Relaxed structures from a DFT study of these cases:
- O in place of one Si atom in the top plane of the Si/Ti-terminated Ti5Si3(0001) surface
- O in place of one Si atom 5.1 Å below the Si/Ti-terminated Ti5Si3(0001) surface

They can include metastable forms, forms that only their symmetry keeps from distorting, and reference structures, such as a clean host or a free molecule. Many lattices were held, and may come from another functional. Learned potentials proposed many of the starting structures, and made any amorphous part.

A slab (1 O, 17 Si and 28 Ti atoms), relaxed in rev-vdW-DF2 with the first 16 atoms held:
46
Lattice="7.4436 0 0 -3.7218 6.4463 0 0 0 26.3" pbc="T T F"
Si 2.915 0 5.5
Ti 5.585 0 5.5
Ti 0.929 1.609 5.5
Si -1.458 2.524 5.5
Si 2.264 3.922 5.5
Ti -2.793 4.837 5.5
Ti 3.722 2.149 6.776
Ti 0 4.298 6.776
Ti 1.858 0 8.052
Si 4.529 0 8.052
Ti -0.929 1.609 8.052
Si 1.458 2.524 8.052
Si -2.264 3.922 8.052
Ti 2.793 4.837 8.052
Ti 3.722 2.149 9.328
Ti 0 4.298 9.328
Si 2.926 -0.001 10.61
Ti 0.925 1.596 10.596
Si -1.46 2.529 10.594
Si 2.259 3.912 10.61
Ti -2.8 4.85 10.619
Ti 1.877 6.444 10.596
Ti 3.73 2.149 11.881
Ti -0.004 4.291 11.881
Ti -0.916 1.587 13.121
Si 1.465 2.525 13.136
Si 0.802 6.44 13.137
Si -2.256 3.908 13.173
Ti 2.795 4.83 13.17
Ti -1.859 6.44 13.17
Ti 3.724 2.143 14.464
Ti 0.004 4.292 14.464
Ti 0.966 1.554 15.615
Si -1.422 2.464 15.619
Ti 1.893 6.386 15.615
Ti -2.817 4.879 15.677
Si 3.001 0.003 15.79
Si 2.219 3.849 15.791
Ti 3.968 2.33 17.184
Ti -0.282 4.176 17.185
O -2.593 4.494 17.801
Ti -0.685 1.186 17.893
Si 1.534 2.56 18.122
Ti 2.88 4.884 18.07
Ti -1.946 6.396 18.07
Si 0.739 6.398 18.122

A slab (1 O, 17 Si and 28 Ti atoms), relaxed in rev-vdW-DF2 with the first 16 atoms held:
46
Lattice="7.4436 0 0 -3.7218 6.4463 0 0 0 26.3" pbc="T T F"
Si 2.915 0 5.5
Ti 5.585 0 5.5
Ti 0.929 1.609 5.5
Si -1.458 2.524 5.5
Si 2.264 3.922 5.5
Ti -2.793 4.837 5.5
Ti 3.722 2.149 6.776
Ti 0 4.298 6.776
Ti 1.858 0 8.052
Si 4.529 0 8.052
Ti -0.929 1.609 8.052
Si 1.458 2.524 8.052
Si -2.264 3.922 8.052
Ti 2.793 4.837 8.052
Ti 3.722 2.149 9.328
Ti 0 4.298 9.328
Si 2.925 0.001 10.605
Ti 0.925 1.597 10.599
Si -1.461 2.53 10.601
Si 2.259 3.914 10.605
Ti -2.8 4.849 10.616
Ti 1.876 6.444 10.599
Ti 3.723 2.15 11.877
Ti -0.001 4.297 11.877
Ti -0.922 1.597 13.142
Si 1.461 2.526 13.138
Si 0.804 6.444 13.138
Si -2.26 3.915 13.164
Ti 2.794 4.835 13.161
Ti -1.862 6.445 13.161
Ti 3.719 2.142 14.448
Ti 0.008 4.297 14.448
Ti 0.948 1.56 15.622
Ti 1.898 6.406 15.622
Si -1.446 2.505 15.69
Ti -2.802 4.853 15.692
Si 2.98 0.001 15.777
Si 2.231 3.866 15.777
Ti 3.867 2.263 17.121
Ti -0.17 4.23 17.122
Ti -0.732 1.268 17.952
Ti 1.807 0.054 18.112
Si 1.532 2.595 18.093
Ti 2.773 4.909 18.112
Si 0.709 6.418 18.093
O -3.577 6.195 18.965

A slab (1 O, 17 Si and 28 Ti atoms), relaxed in rev-vdW-DF2 with the first 16 atoms held:
46
Lattice="7.4436 0 0 -3.7218 6.4463 0 0 0 26.3" pbc="T T F"
Si 2.915 0 5.5
Ti 5.585 0 5.5
Ti 0.929 1.609 5.5
Si -1.458 2.524 5.5
Si 2.264 3.922 5.5
Ti -2.793 4.837 5.5
Ti 3.722 2.149 6.776
Ti 0 4.298 6.776
Ti 1.858 0 8.052
Si 4.529 0 8.052
Ti -0.929 1.609 8.052
Si 1.458 2.524 8.052
Si -2.264 3.922 8.052
Ti 2.793 4.837 8.052
Ti 3.722 2.149 9.328
Ti 0 4.298 9.328
Si 2.93 0.005 10.584
Ti 5.608 0.008 10.59
Ti 0.912 1.604 10.616
Si 5.972 2.546 10.641
Si 2.26 3.917 10.579
Ti -2.801 4.854 10.573
Ti 3.677 2.136 11.928
Ti 0.017 4.317 11.923
Ti 1.826 0.022 13.039
Si 4.615 0.006 13.072
Si -2.247 3.895 13.098
Ti 2.831 4.853 13.061
Ti -0.911 1.648 13.184
Si 1.45 2.606 13.278
Ti 3.62 1.772 14.629
Ti -0.074 4.638 14.633
O 2.282 0.022 15.034
Ti -2.833 4.984 15.409
Si 2.317 3.87 15.501
Ti 5.755 0.071 15.683
Ti 0.873 1.529 15.688
Si -1.48 2.668 15.723
Ti -0.825 6.365 16.957
Ti 3.753 2.552 17.274
Ti 0.787 4.038 17.474
Si -1.781 4.186 17.832
Ti 3.688 5.753 17.768
Ti -0.908 1.871 18.136
Si 1.535 1.613 18.273
Si 1.271 6.411 18.302

A slab (1 O, 17 Si and 28 Ti atoms), relaxed in rev-vdW-DF2 with the first 16 atoms held:
46
Lattice="7.4436 0 0 -3.7218 6.4463 0 0 0 26.3" pbc="T T F"
Si 2.915 0 5.5
Ti 5.585 0 5.5
Ti 0.929 1.609 5.5
Si -1.458 2.524 5.5
Si 2.264 3.922 5.5
Ti -2.793 4.837 5.5
Ti 3.722 2.149 6.776
Ti 0 4.298 6.776
Ti 1.858 0 8.052
Si 4.529 0 8.052
Ti -0.929 1.609 8.052
Si 1.458 2.524 8.052
Si -2.264 3.922 8.052
Ti 2.793 4.837 8.052
Ti 3.722 2.149 9.328
Ti 0 4.298 9.328
Si -1.42 2.459 10.521
Si 2.966 0.014 10.624
Ti 0.948 1.569 10.557
Si 2.227 3.884 10.625
Ti -2.825 4.893 10.596
Ti 1.889 6.409 10.557
Ti 3.874 2.234 11.891
Ti -0.15 4.208 11.891
O -2.646 4.584 12.594
Ti -0.817 1.414 13.099
Si 1.531 2.496 13.075
Ti 2.874 4.802 13.1
Ti -1.874 6.358 13.1
Si 0.794 6.368 13.076
Ti 3.789 2.052 14.401
Ti 0.05 4.191 14.401
Ti 0.976 1.48 15.63
Si -1.409 2.439 15.58
Si 2.312 3.802 15.617
Si -0.728 6.345 15.617
Ti 1.951 6.341 15.63
Ti -2.741 4.747 15.782
Ti 3.79 2.062 17.094
Ti 0.04 4.195 17.094
Ti -0.886 1.534 17.989
Ti 2.841 4.7 18.024
Ti -1.769 6.335 18.024
Si 1.494 2.387 18.208
Si 0.907 6.346 18.208
Si -2.222 3.848 18.309

A slab (1 O, 17 Si and 28 Ti atoms), relaxed in rev-vdW-DF2 with the first 16 atoms held:
46
Lattice="7.4436 0 0 -3.7218 6.4463 0 0 0 26.3" pbc="T T F"
Si 2.915 0 5.5
Ti 5.585 0 5.5
Ti 0.929 1.609 5.5
Si -1.458 2.524 5.5
Si 2.264 3.922 5.5
Ti -2.793 4.837 5.5
Ti 3.722 2.149 6.776
Ti 0 4.298 6.776
Ti 1.858 0 8.052
Si 4.529 0 8.052
Ti -0.929 1.609 8.052
Si 1.458 2.524 8.052
Si -2.264 3.922 8.052
Ti 2.793 4.837 8.052
Ti 3.722 2.149 9.328
Ti 0 4.298 9.328
Ti -2.79 4.832 10.546
Si 2.919 0.003 10.612
Ti 0.927 1.591 10.589
Si -1.449 2.509 10.619
Si 2.259 3.92 10.612
Ti 1.881 6.439 10.589
Ti 3.753 2.159 11.826
Ti -0.024 4.276 11.826
Ti 1.8 0.022 13.124
Si 4.458 0.014 13.149
Ti -0.861 1.492 13.139
Si 1.481 2.593 13.149
Ti 2.802 4.899 13.124
O -2.706 4.687 13.473
Ti 3.826 2.31 14.322
Ti -0.192 4.288 14.323
Si 2.934 0.096 15.568
Si 2.172 3.954 15.568
Ti -2.874 4.979 15.563
Ti 5.578 0.052 15.657
Ti 0.888 1.642 15.656
Si -1.494 2.587 15.7
Ti 3.656 2.215 17.046
Ti -0.024 4.387 17.046
Ti 1.854 0.08 17.979
Ti -0.993 1.72 18.05
Ti 2.726 4.881 17.979
Si -2.327 4.031 18.14
Si 4.523 0.078 18.224
Si 1.393 2.569 18.223
